Relaxed structures from a DFT study of Ba in place of Al at the 180° domain wall on (10-10) in wurtzite AlN

They can include metastable forms and reference structures, such as a clean host or a free molecule. Learned potentials proposed many of the starting structures, and made any amorphous part.

The defect with the wall at one place (Al107BaN108, charge -1), relaxed in r2SCAN+rVV10:
216
Lattice="9.9454 0 0 0 9.3111 0 -0.0006 1.5534 24.2525" pbc="T T T"
N 2.714 2.241 0.951
Al 4.633 2.241 0.953
N 7.686 2.243 0.96
Al 9.603 2.24 0.964
N 2.715 5.346 0.96
Al 4.634 5.345 0.963
N 7.682 5.346 0.972
Al 9.599 5.345 0.987
Al 4.633 8.45 0.954
N 7.686 8.448 0.961
N 2.714 8.45 0.952
Al 9.603 8.451 0.964
N 0.244 0.691 1.83
Al 2.13 0.691 1.807
N 5.216 0.69 1.823
Al 7.102 0.69 1.809
N 0.245 3.789 1.835
Al 2.131 3.792 1.809
N 5.214 3.791 1.827
Al 7.1 3.792 1.815
N 0.245 6.902 1.835
Al 2.131 6.899 1.809
N 5.215 6.9 1.827
Al 7.1 6.899 1.815
N 2.723 0.691 3.606
Al 4.617 0.691 3.611
N 7.694 0.691 3.61
Al 9.589 0.691 3.615
N 2.723 3.792 3.609
Al 4.617 3.792 3.614
N 7.694 3.792 3.613
Al 9.589 3.79 3.619
N 2.722 6.898 3.609
Al 4.617 6.899 3.615
N 7.694 6.899 3.614
Al 9.59 6.9 3.619
N 0.236 2.24 4.502
Al 2.131 2.241 4.492
N 5.208 2.241 4.5
Al 7.103 2.241 4.494
N 0.236 5.345 4.496
Al 2.131 5.345 4.489
N 5.208 5.345 4.497
Al 7.103 5.345 4.492
N 0.236 8.452 4.497
Al 2.131 8.451 4.489
N 5.208 8.451 4.497
Al 7.103 8.451 4.492
N 2.73 2.242 6.283
Al 4.616 2.242 6.296
N 7.702 2.242 6.285
Al 9.589 2.241 6.296
N 2.732 5.343 6.279
Al 4.616 5.344 6.292
N 7.702 5.345 6.282
Al 9.589 5.344 6.289
N 2.732 8.453 6.279
Al 4.616 8.452 6.293
N 7.702 8.451 6.283
Al 9.589 8.452 6.29
N 0.229 0.69 7.146
Al 2.146 0.69 7.148
N 0.229 3.795 7.144
Al 2.146 3.794 7.148
Al 7.117 3.794 7.15
N 0.234 6.898 7.128
Al 2.152 6.898 7.138
N 5.197 6.898 7.143
Al 7.115 6.898 7.143
N 5.198 0.691 7.152
Al 7.117 0.691 7.151
N 5.198 3.794 7.151
Al 0.322 0.688 9.023
N 2.243 0.69 9.021
Al 5.296 0.691 9.032
N 7.214 0.691 9.021
Al 0.322 3.796 9.022
N 2.242 3.795 9.02
Al 5.296 3.794 9.032
N 7.214 3.794 9.02
Al 0.326 6.898 8.998
N 2.245 6.898 9.009
Al 5.296 6.898 9.022
N 7.211 6.898 9.009
Al 2.823 2.243 9.887
N 4.71 2.243 9.89
Al 7.795 2.243 9.886
N 9.68 2.243 9.866
Al 2.827 5.349 9.881
N 4.71 5.35 9.882
Al 7.795 5.351 9.878
N 9.682 5.36 9.855
Al 2.827 8.446 9.882
N 4.71 8.446 9.882
Al 7.795 8.445 9.878
N 9.682 8.435 9.855
Al 0.342 5.376 11.645
Al 0.342 8.42 11.645
Al 0.325 2.243 11.666
N 2.223 2.243 11.674
Al 5.306 2.243 11.694
N 7.203 2.243 11.679
N 2.235 5.358 11.671
Al 5.307 5.352 11.68
N 7.198 5.354 11.661
N 2.235 8.439 11.672
Al 5.307 8.444 11.68
N 7.198 8.442 11.661
N 9.694 3.841 12.467
N 9.694 9.955 12.467
Al 2.806 3.798 12.571
N 4.7 3.806 12.551
Al 7.802 3.804 12.565
Al 2.819 6.898 12.588
N 4.716 6.898 12.578
Al 7.784 6.898 12.573
N 9.688 6.898 12.569
Al 2.806 9.999 12.571
N 4.7 9.991 12.551
Al 7.802 9.992 12.565
Al 0.296 3.804 14.263
Al 5.321 3.834 14.337
N 7.178 3.855 14.329
N 7.178 9.942 14.329
Al 0.296 9.993 14.263
Al 5.321 9.963 14.337
N 2.22 3.775 14.372
Al 0.325 6.898 14.38
N 2.22 6.898 14.377
Al 5.301 6.898 14.38
N 7.203 6.898 14.36
N 2.22 10.022 14.372
N 9.481 2.243 14.795
Al 2.98 2.243 15.21
N 4.848 2.243 15.16
Al 7.689 2.243 15.197
Al 2.795 5.335 15.281
N 4.691 5.349 15.272
N 9.7 5.33 15.272
Al 7.793 5.35 15.271
N 4.691 8.447 15.272
Al 7.793 8.446 15.271
Al 2.795 8.461 15.281
N 9.7 8.467 15.272
Ba 0.456 2.243 17.015
N 7.186 5.388 17.04
N 7.186 8.409 17.04
N 2.942 2.243 17.064
Al 5.149 2.243 17.068
N 7.201 2.243 17.057
N 2.224 5.319 17.082
Al 0.303 5.377 17.112
Al 5.325 5.385 17.062
Al 0.303 8.42 17.112
Al 5.325 8.412 17.062
N 2.224 8.478 17.082
Al 2.982 3.841 18.001
Al 7.699 3.834 18.003
N 4.851 3.878 18.031
Al 2.797 6.899 17.972
N 4.69 6.899 17.978
Al 7.818 6.899 17.967
N 9.707 6.899 17.988
N 4.851 9.918 18.031
Al 2.982 9.956 18.001
Al 7.699 9.963 18.002
N 9.502 4.112 18.191
N 9.503 9.685 18.191
N 2.229 3.799 19.751
Al 5.326 3.808 19.822
N 7.186 3.794 19.841
Al 0.302 3.858 19.825
Al 0.319 6.899 19.79
N 2.224 6.899 19.774
Al 5.303 6.899 19.767
N 7.209 6.899 19.77
Al 0.302 9.939 19.825
N 2.229 9.998 19.751
Al 5.326 9.989 19.822
N 7.186 10.003 19.841
Al 2.806 2.243 20.647
N 4.699 2.243 20.68
Al 7.807 2.243 20.674
N 9.707 2.243 20.683
Al 2.817 5.351 20.664
N 4.709 5.361 20.694
Al 7.812 5.352 20.674
Al 2.817 8.446 20.665
N 4.709 8.436 20.694
Al 7.812 8.446 20.674
N 9.699 5.386 20.763
N 9.699 8.412 20.763
Al 0.341 2.243 22.474
N 2.228 2.243 22.459
Al 5.314 2.243 22.466
N 7.202 2.243 22.48
N 2.234 5.348 22.473
Al 0.348 5.36 22.516
Al 5.315 5.354 22.476
N 7.2 5.354 22.479
Al 0.348 8.438 22.517
N 2.234 8.45 22.473
Al 5.315 8.444 22.476
N 7.2 8.443 22.48
Al 2.817 3.792 23.32
N 4.734 3.795 23.337
Al 7.787 3.798 23.328
Al 2.822 6.899 23.33
Al 7.792 6.899 23.341
Al 2.817 10.005 23.321
N 4.734 10.003 23.337
Al 7.787 10 23.329
N 9.708 3.792 23.352
N 4.734 6.899 23.351
N 9.713 6.899 23.39
N 9.708 10.006 23.352

The defect with the wall at one place (Al107BaN108, charge -1), relaxed in r2SCAN+rVV10:
216
Lattice="9.9454 0 0 0 9.3111 0 -0.0006 1.5534 24.2525" pbc="T T T"
N 2.73 2.241 0.918
Al 4.644 2.241 0.93
N 7.695 2.241 0.918
Al 9.615 2.241 0.906
N 2.727 5.345 0.929
Al 4.644 5.345 0.941
N 7.698 5.344 0.929
Al 9.618 5.343 0.931
N 2.726 8.448 0.928
Al 4.644 8.448 0.94
N 7.698 8.45 0.929
Al 9.619 8.451 0.931
N 0.258 0.704 1.763
Al 2.145 0.694 1.786
N 5.23 0.693 1.79
Al 7.114 0.693 1.789
N 0.258 3.778 1.764
Al 2.145 3.788 1.786
N 5.23 3.789 1.79
Al 7.113 3.79 1.79
N 0.26 6.897 1.774
Al 2.145 6.897 1.795
N 5.23 6.897 1.798
Al 7.117 6.897 1.795
N 2.742 0.697 3.569
Al 4.633 0.696 3.588
N 7.706 0.701 3.58
Al 9.598 0.719 3.553
N 2.742 3.785 3.569
Al 4.633 3.787 3.589
N 7.705 3.782 3.58
Al 9.598 3.763 3.553
N 2.737 6.897 3.587
Al 4.634 6.897 3.602
N 7.717 6.897 3.583
Al 9.615 6.897 3.574
N 0.246 5.298 4.375
N 0.246 8.495 4.375
N 0.252 2.241 4.477
Al 2.156 2.241 4.482
N 5.224 2.241 4.486
Al 7.121 2.241 4.496
Al 2.138 5.335 4.473
N 5.24 5.334 4.459
Al 7.134 5.342 4.479
Al 2.139 8.458 4.473
N 5.24 8.46 4.459
Al 7.134 8.452 4.479
N 2.762 5.285 6.237
Al 4.619 5.306 6.245
Al 9.644 5.336 6.171
N 2.762 8.509 6.237
Al 4.619 8.488 6.245
Al 9.644 8.458 6.171
N 2.737 2.241 6.268
Al 4.639 2.241 6.288
N 7.72 2.241 6.285
Al 9.615 2.241 6.288
N 7.72 5.365 6.281
N 7.72 8.429 6.281
N 0.459 6.897 6.703
Al 2.251 6.897 7.106
N 5.092 6.897 7.068
Al 6.959 6.897 7.118
N 0.24 0.673 7.18
Al 2.147 0.694 7.179
N 5.248 0.692 7.18
Al 7.145 0.679 7.189
N 0.24 3.81 7.18
Al 2.147 3.789 7.179
N 5.248 3.791 7.18
Al 7.145 3.804 7.189
N 2.754 0.731 8.949
N 2.754 3.752 8.948
Ba 9.484 6.897 8.923
Al 4.614 0.728 8.97
N 7.715 0.662 8.99
Al 9.637 0.72 9.02
Al 4.614 3.755 8.97
N 7.715 3.821 8.99
Al 9.637 3.763 9.02
N 2.738 6.897 8.966
Al 4.79 6.897 8.977
N 6.997 6.897 8.973
N 0.233 2.242 9.896
Al 2.122 2.242 9.876
N 5.25 2.242 9.887
Al 7.143 2.242 9.88
Al 2.24 5.306 9.911
N 5.089 5.261 9.94
Al 6.957 5.299 9.91
Al 2.241 8.489 9.911
N 5.089 8.533 9.94
Al 6.957 8.495 9.91
N 0.437 5.028 10.099
N 0.437 8.767 10.099
N 2.73 2.242 11.678
Al 4.636 2.242 11.675
N 7.715 2.242 11.682
Al 9.621 2.242 11.698
N 2.753 5.346 11.749
Al 4.613 5.333 11.73
N 7.711 5.341 11.659
Al 9.637 5.282 11.733
N 2.753 8.448 11.75
Al 4.613 8.462 11.73
N 7.711 8.454 11.659
Al 9.637 8.512 11.733
Al 2.128 3.789 12.582
N 5.231 3.779 12.602
Al 7.123 3.79 12.573
N 0.233 6.897 12.591
Al 2.132 6.897 12.583
N 5.241 6.897 12.588
Al 7.133 6.897 12.555
Al 2.128 10.006 12.582
N 5.231 10.015 12.602
Al 7.123 10.005 12.573
N 0.24 3.755 12.671
N 0.24 10.04 12.671
N 2.739 3.787 14.388
Al 4.624 3.787 14.384
N 7.705 3.793 14.381
Al 9.592 3.781 14.425
N 2.737 6.897 14.388
Al 4.625 6.897 14.375
N 7.712 6.897 14.367
Al 9.599 6.897 14.383
N 2.739 10.009 14.388
Al 4.624 10.008 14.384
N 7.705 10.002 14.381
Al 9.591 10.014 14.425
Al 2.147 2.242 15.249
Al 7.118 2.242 15.238
Al 2.153 5.343 15.237
N 5.205 5.346 15.245
Al 7.122 5.349 15.229
N 5.205 8.449 15.245
Al 7.122 8.447 15.229
Al 2.153 8.452 15.236
N 0.227 2.242 15.298
N 5.205 2.242 15.259
N 0.231 5.349 15.261
N 0.231 8.446 15.26
Al 0.341 2.242 17.148
N 2.258 2.242 17.133
Al 5.306 2.242 17.124
N 7.225 2.242 17.12
Al 0.337 5.348 17.125
N 2.254 5.345 17.122
Al 5.307 5.346 17.114
N 7.226 5.347 17.113
Al 0.337 8.448 17.124
Al 5.307 8.449 17.114
N 7.226 8.449 17.112
N 2.254 8.451 17.121
Al 2.84 3.796 17.976
N 4.725 3.796 17.988
Al 7.809 3.796 17.97
N 9.695 3.799 17.996
Al 2.838 6.898 17.97
N 4.724 6.898 17.984
Al 7.81 6.898 17.968
N 9.695 6.898 17.991
Al 2.84 9.999 17.976
N 4.725 9.999 17.988
Al 7.809 9.999 17.97
N 9.695 9.996 17.996
Al 0.35 3.797 19.78
N 2.245 3.795 19.774
Al 5.323 3.795 19.775
N 7.218 3.795 19.77
Al 0.35 6.899 19.776
N 2.246 6.899 19.77
Al 5.323 6.899 19.772
N 7.217 6.899 19.767
Al 0.35 9.998 19.78
N 2.246 10 19.774
Al 5.323 10 19.775
N 7.217 10 19.769
Al 7.809 2.241 20.649
Al 7.809 5.348 20.65
Al 2.837 2.242 20.653
N 4.731 2.242 20.657
N 9.704 2.241 20.657
Al 2.837 5.348 20.653
N 4.731 5.348 20.658
N 9.704 5.349 20.658
Al 2.837 8.449 20.655
N 4.732 8.449 20.661
Al 7.809 8.449 20.653
N 9.704 8.448 20.662
N 2.238 2.241 22.443
N 7.208 2.24 22.44
N 2.238 5.348 22.443
N 7.208 5.349 22.44
N 2.238 8.449 22.446
N 7.209 8.45 22.444
Al 0.351 2.241 22.45
Al 5.323 2.241 22.453
Al 0.351 5.349 22.451
Al 5.323 5.348 22.454
Al 0.351 8.449 22.457
Al 5.324 8.45 22.457
Al 2.824 3.795 23.303
N 4.743 3.794 23.304
Al 7.788 3.795 23.299
N 9.706 3.794 23.289
Al 2.823 6.898 23.311
N 4.741 6.898 23.313
Al 7.793 6.898 23.309
N 9.711 6.897 23.306
Al 2.823 10.001 23.311
N 4.741 10.001 23.312
Al 7.793 10.002 23.308
N 9.711 10.002 23.305

The defect with the wall at one place (Al107BaN108, charge -1), relaxed in r2SCAN+rVV10:
216
Lattice="9.9454 0 0 0 9.3111 0 -0.0006 1.5534 24.2525" pbc="T T T"
N 2.716 2.24 0.935
Al 4.633 2.241 0.94
N 7.687 2.24 0.934
Al 9.606 2.239 0.938
N 2.716 5.348 0.935
Al 4.634 5.348 0.94
N 7.687 5.348 0.934
Al 9.606 5.349 0.939
N 2.716 8.449 0.938
Al 4.634 8.449 0.944
N 7.687 8.449 0.938
Al 9.606 8.449 0.945
N 0.246 0.69 1.8
Al 2.132 0.69 1.798
N 5.218 0.691 1.802
Al 7.105 0.69 1.797
N 0.248 3.794 1.783
Al 2.133 3.794 1.791
N 5.218 3.794 1.794
Al 7.103 3.794 1.788
N 0.246 6.898 1.801
Al 2.132 6.898 1.799
N 5.218 6.897 1.803
Al 7.104 6.898 1.798
N 2.726 0.691 3.591
Al 4.622 0.69 3.599
N 7.7 0.691 3.588
Al 9.595 0.69 3.598
N 2.729 3.794 3.581
Al 4.621 3.794 3.588
N 7.697 3.794 3.575
Al 9.591 3.794 3.57
N 2.726 6.897 3.592
Al 4.621 6.898 3.6
N 7.699 6.897 3.588
Al 9.595 6.898 3.598
N 0.242 2.257 4.449
N 0.242 5.332 4.449
Al 2.136 2.247 4.477
N 5.214 2.248 4.468
Al 7.107 2.246 4.471
Al 2.136 5.341 4.477
N 5.214 5.341 4.469
Al 7.107 5.342 4.471
N 0.236 8.45 4.473
Al 2.129 8.45 4.482
N 5.219 8.45 4.472
Al 7.114 8.45 4.482
Al 9.595 2.265 6.243
Al 9.594 5.324 6.243
N 2.743 2.258 6.264
Al 4.624 2.254 6.27
N 7.708 2.251 6.253
N 2.743 5.331 6.264
Al 4.624 5.334 6.271
N 7.708 5.337 6.253
N 2.745 8.45 6.263
Al 4.627 8.45 6.274
N 7.707 8.45 6.273
Al 9.598 8.45 6.297
N 0.276 0.734 7.035
N 0.276 6.855 7.035
Al 2.17 0.697 7.126
N 5.196 0.702 7.108
Al 7.119 0.703 7.131
N 0.225 3.794 7.141
N 5.207 3.794 7.143
Al 7.125 3.794 7.146
Al 2.17 6.891 7.126
N 5.196 6.887 7.108
Al 7.119 6.886 7.131
Al 2.144 3.794 7.152
Al 0.268 0.707 8.899
Al 0.268 6.882 8.9
N 2.22 0.671 9.017
Al 5.302 0.733 8.992
N 7.173 0.755 8.991
Al 0.307 3.795 9.036
N 2.222 3.795 9.03
Al 5.288 3.795 9.031
N 7.215 3.795 9.015
N 7.173 6.834 8.991
N 2.22 6.918 9.017
Al 5.302 6.856 8.992
N 9.456 8.45 9.363
Al 2.969 8.45 9.819
N 4.826 8.45 9.78
Al 7.683 8.45 9.809
Al 2.79 2.23 9.899
N 4.678 2.248 9.897
Al 7.79 2.248 9.897
N 9.686 2.224 9.9
N 4.678 5.341 9.897
Al 7.79 5.341 9.897
Al 2.79 5.359 9.898
N 9.686 5.365 9.9
Ba 0.442 8.45 11.604
N 2.217 2.216 11.706
Al 0.3 2.272 11.742
Al 5.32 2.28 11.691
N 7.179 2.284 11.67
Al 0.3 5.318 11.742
Al 5.32 5.309 11.691
N 7.179 5.306 11.67
N 2.217 5.374 11.706
N 2.926 8.45 11.686
Al 5.137 8.45 11.693
N 7.195 8.45 11.676
Al 2.789 3.795 12.595
N 4.683 3.795 12.602
Al 7.808 3.795 12.594
N 9.698 3.795 12.612
Al 2.968 6.855 12.625
Al 7.694 6.862 12.625
Al 2.969 10.046 12.625
Al 7.694 10.039 12.625
N 4.839 6.816 12.654
N 4.839 10.085 12.654
N 9.502 0.998 12.809
N 9.502 6.591 12.809
Al 0.313 3.795 14.412
N 2.217 3.795 14.399
Al 5.297 3.795 14.39
N 7.201 3.795 14.396
Al 0.297 6.84 14.445
N 2.222 6.895 14.377
Al 5.319 6.886 14.442
N 2.222 10.006 14.377
Al 5.319 10.015 14.442
Al 0.297 10.062 14.445
N 7.179 6.9 14.463
N 7.179 10.001 14.463
Al 2.805 2.247 15.295
Al 7.8 2.247 15.303
N 4.7 2.257 15.317
Al 2.805 5.343 15.295
N 4.7 5.333 15.317
Al 7.8 5.343 15.303
Al 2.796 8.45 15.278
N 4.691 8.45 15.303
Al 7.797 8.45 15.303
N 9.698 8.45 15.308
N 9.69 2.28 15.383
N 9.69 5.309 15.383
N 2.233 2.244 17.102
Al 5.303 2.249 17.092
N 7.198 2.25 17.105
Al 0.335 2.256 17.131
Al 0.335 5.334 17.131
N 2.232 5.346 17.102
Al 5.303 5.341 17.093
N 7.198 5.341 17.105
Al 0.33 8.451 17.092
N 2.227 8.451 17.088
Al 5.303 8.451 17.084
N 7.202 8.451 17.106
Al 2.825 3.795 17.987
N 4.716 3.795 18
Al 7.793 3.795 17.992
N 9.689 3.795 18.036
Al 2.822 6.901 17.977
N 4.717 6.899 17.987
Al 7.791 6.896 17.982
N 9.689 6.901 18.001
Al 2.821 10 17.977
N 4.717 10.002 17.987
Al 7.791 10.005 17.981
N 9.689 10 18.001
Al 0.337 3.795 19.8
N 2.235 3.795 19.785
Al 5.308 3.795 19.779
N 7.203 3.795 19.788
Al 0.334 6.901 19.78
N 2.233 6.9 19.776
Al 5.308 6.899 19.771
N 7.205 6.898 19.781
Al 0.334 10 19.779
N 2.233 10.002 19.776
Al 5.308 10.002 19.77
N 7.205 10.004 19.78
Al 2.827 2.241 20.66
N 4.72 2.241 20.669
Al 7.799 2.242 20.662
N 9.693 2.238 20.68
Al 2.827 5.349 20.66
N 4.72 5.349 20.669
Al 7.799 5.348 20.663
N 9.693 5.352 20.68
Al 2.827 8.451 20.658
N 4.72 8.451 20.666
Al 7.798 8.451 20.658
N 9.692 8.451 20.674
Al 0.342 2.24 22.466
N 2.228 2.242 22.454
Al 5.314 2.242 22.46
N 7.199 2.242 22.455
Al 0.341 5.349 22.466
N 2.228 5.348 22.454
Al 5.313 5.348 22.46
N 7.199 5.348 22.456
Al 0.341 8.452 22.462
N 2.228 8.452 22.452
Al 5.314 8.452 22.458
N 7.199 8.452 22.452
Al 2.813 3.795 23.313
N 4.731 3.795 23.317
Al 7.785 3.795 23.313
N 9.703 3.794 23.318
Al 2.813 6.901 23.314
N 4.731 6.901 23.318
Al 7.785 6.901 23.313
N 9.703 6.902 23.319
Al 2.813 10.002 23.316
N 4.731 10.002 23.321
Al 7.785 10.002 23.316
N 9.704 10.001 23.324

The defect with the wall at one place (Al107BaN108, charge -1), relaxed in r2SCAN+rVV10:
216
Lattice="9.9454 0 0 0 9.3111 0 -0.0006 1.5534 24.2525" pbc="T T T"
N 2.716 2.24 0.93
Al 4.633 2.241 0.938
N 7.687 2.241 0.936
Al 9.606 2.24 0.936
N 2.716 5.348 0.931
Al 4.634 5.347 0.939
N 7.687 5.347 0.936
Al 9.605 5.349 0.937
N 2.716 8.449 0.934
Al 4.634 8.449 0.941
N 7.687 8.449 0.939
Al 9.606 8.449 0.943
N 0.248 0.691 1.795
Al 2.135 0.69 1.794
N 5.221 0.69 1.8
Al 7.107 0.69 1.799
N 0.249 3.794 1.782
Al 2.135 3.794 1.787
N 5.22 3.794 1.794
Al 7.104 3.794 1.793
N 0.249 6.897 1.797
Al 2.135 6.897 1.795
N 5.221 6.897 1.8
Al 7.106 6.898 1.8
N 2.733 0.691 3.583
Al 4.627 0.691 3.597
N 7.705 0.691 3.589
Al 9.6 0.692 3.591
N 2.735 3.794 3.572
Al 4.626 3.794 3.591
N 7.701 3.794 3.581
Al 9.595 3.794 3.57
N 2.733 6.897 3.584
Al 4.627 6.897 3.597
N 7.705 6.897 3.589
Al 9.6 6.896 3.592
N 0.248 2.256 4.448
N 0.248 5.332 4.448
Al 2.147 2.248 4.473
N 5.221 2.245 4.471
Al 7.116 2.244 4.482
Al 2.147 5.34 4.473
N 5.221 5.343 4.471
Al 7.116 5.344 4.482
N 0.253 8.45 4.457
Al 2.148 8.45 4.478
N 5.224 8.45 4.474
Al 7.123 8.45 4.488
Al 9.603 2.269 6.239
Al 9.603 5.319 6.24
Al 4.64 2.245 6.271
N 2.746 2.253 6.251
N 7.707 2.251 6.265
N 2.746 5.335 6.251
Al 4.64 5.343 6.271
N 7.707 5.338 6.266
N 2.744 8.45 6.262
Al 4.645 8.45 6.275
N 7.726 8.45 6.269
Al 9.626 8.45 6.26
N 0.256 0.735 7.07
Al 2.146 0.702 7.142
N 5.249 0.695 7.141
N 0.256 6.853 7.07
Al 2.146 6.886 7.141
N 5.249 6.893 7.141
Al 7.14 0.689 7.17
N 0.253 3.794 7.161
Al 2.151 3.794 7.164
N 5.222 3.794 7.165
Al 7.117 3.794 7.173
Al 7.14 6.9 7.17
N 2.802 0.742 8.899
Al 4.67 0.708 8.941
Al 9.64 0.697 8.874
N 2.802 6.847 8.899
Al 4.67 6.881 8.941
Al 9.64 6.892 8.874
N 7.739 0.687 8.965
N 2.731 3.794 8.963
Al 4.621 3.794 8.968
N 7.723 3.794 8.957
Al 9.609 3.794 8.975
N 7.739 6.902 8.965
N 0.45 8.45 9.412
Al 2.301 8.45 9.713
N 0.235 2.225 9.838
Al 2.155 2.23 9.829
N 5.215 2.25 9.824
Al 7.141 2.244 9.842
N 5.215 5.339 9.824
Al 7.141 5.345 9.842
N 0.235 5.363 9.838
Al 2.155 5.359 9.828
N 5.244 8.45 9.78
Al 7.131 8.45 9.88
N 2.862 8.45 11.545
N 2.231 2.224 11.711
Al 5.301 2.278 11.712
N 7.173 2.288 11.707
Al 5.301 5.311 11.712
N 7.173 5.301 11.706
N 2.231 5.365 11.711
Al 5.043 8.45 11.669
Al 0.292 2.28 11.751
Al 0.292 5.309 11.751
Ba 0.287 8.45 11.816
N 7.223 8.45 11.759
Al 2.787 3.795 12.584
N 4.668 3.795 12.6
Al 7.818 3.795 12.594
N 9.696 3.795 12.603
N 4.791 6.834 12.642
Al 2.929 6.869 12.566
Al 2.929 10.031 12.566
N 4.791 10.067 12.642
Al 7.665 6.833 12.658
Al 7.665 10.067 12.658
N 9.451 1.089 12.865
N 9.451 6.5 12.865
N 2.196 6.902 14.347
N 2.196 9.999 14.347
Al 0.295 3.795 14.412
N 2.197 3.795 14.389
Al 5.285 3.795 14.391
N 7.189 3.795 14.399
Al 5.283 6.891 14.437
Al 5.282 10.01 14.437
Al 0.276 6.814 14.474
N 7.14 6.895 14.483
N 7.14 10.006 14.483
Al 0.276 10.087 14.474
Al 2.784 2.245 15.278
N 4.678 2.257 15.309
Al 7.78 2.251 15.311
Al 2.784 5.345 15.278
N 4.678 5.333 15.31
Al 7.78 5.339 15.311
Al 2.768 8.45 15.264
N 4.66 8.45 15.303
Al 7.764 8.45 15.307
N 9.672 8.45 15.297
N 9.671 2.294 15.406
N 9.672 5.296 15.406
N 2.218 2.243 17.093
Al 5.285 2.248 17.088
Al 0.322 2.261 17.145
N 7.179 2.251 17.112
Al 0.322 5.329 17.145
N 2.218 5.348 17.093
Al 5.285 5.342 17.088
N 7.179 5.339 17.112
Al 0.308 8.45 17.09
N 2.205 8.45 17.078
Al 5.284 8.45 17.081
N 7.183 8.45 17.111
Al 2.811 3.795 17.979
N 4.701 3.795 17.996
Al 7.777 3.795 17.998
N 9.673 3.795 18.049
Al 2.805 6.902 17.971
N 4.7 6.9 17.984
Al 7.774 6.895 17.984
N 9.673 6.902 18.002
Al 2.805 9.999 17.971
N 4.7 10.001 17.984
Al 7.774 10.006 17.984
N 9.673 9.999 18.002
Al 0.327 3.795 19.808
N 2.224 3.795 19.78
Al 5.296 3.795 19.776
N 7.191 3.795 19.793
Al 0.322 6.902 19.781
N 2.221 6.9 19.772
Al 5.296 6.899 19.768
N 7.193 6.898 19.783
Al 0.323 9.999 19.78
N 2.221 10.001 19.771
Al 5.296 10.002 19.768
N 7.193 10.004 19.782
Al 2.818 2.241 20.656
N 4.71 2.241 20.667
Al 7.789 2.242 20.665
N 9.684 2.237 20.682
Al 2.818 5.349 20.656
N 4.71 5.349 20.667
Al 7.789 5.348 20.665
N 9.684 5.353 20.681
Al 2.817 8.451 20.654
N 4.71 8.451 20.664
Al 7.788 8.451 20.659
N 9.682 8.451 20.675
N 2.222 8.451 22.449
Al 0.336 2.24 22.466
N 2.223 2.242 22.451
Al 5.308 2.242 22.458
N 7.193 2.242 22.457
N 2.223 5.348 22.451
Al 5.308 5.348 22.457
N 7.193 5.348 22.457
Al 0.336 5.35 22.467
Al 0.335 8.452 22.462
Al 5.308 8.451 22.456
N 7.193 8.452 22.454
Al 2.81 3.795 23.31
N 4.727 3.795 23.315
Al 7.779 3.795 23.315
N 9.699 3.794 23.317
Al 2.81 6.901 23.311
N 4.728 6.9 23.315
Al 7.78 6.901 23.315
N 9.698 6.902 23.319
Al 2.81 10.002 23.313
N 4.727 10.002 23.317
Al 7.78 10.002 23.317
N 9.699 10.001 23.323
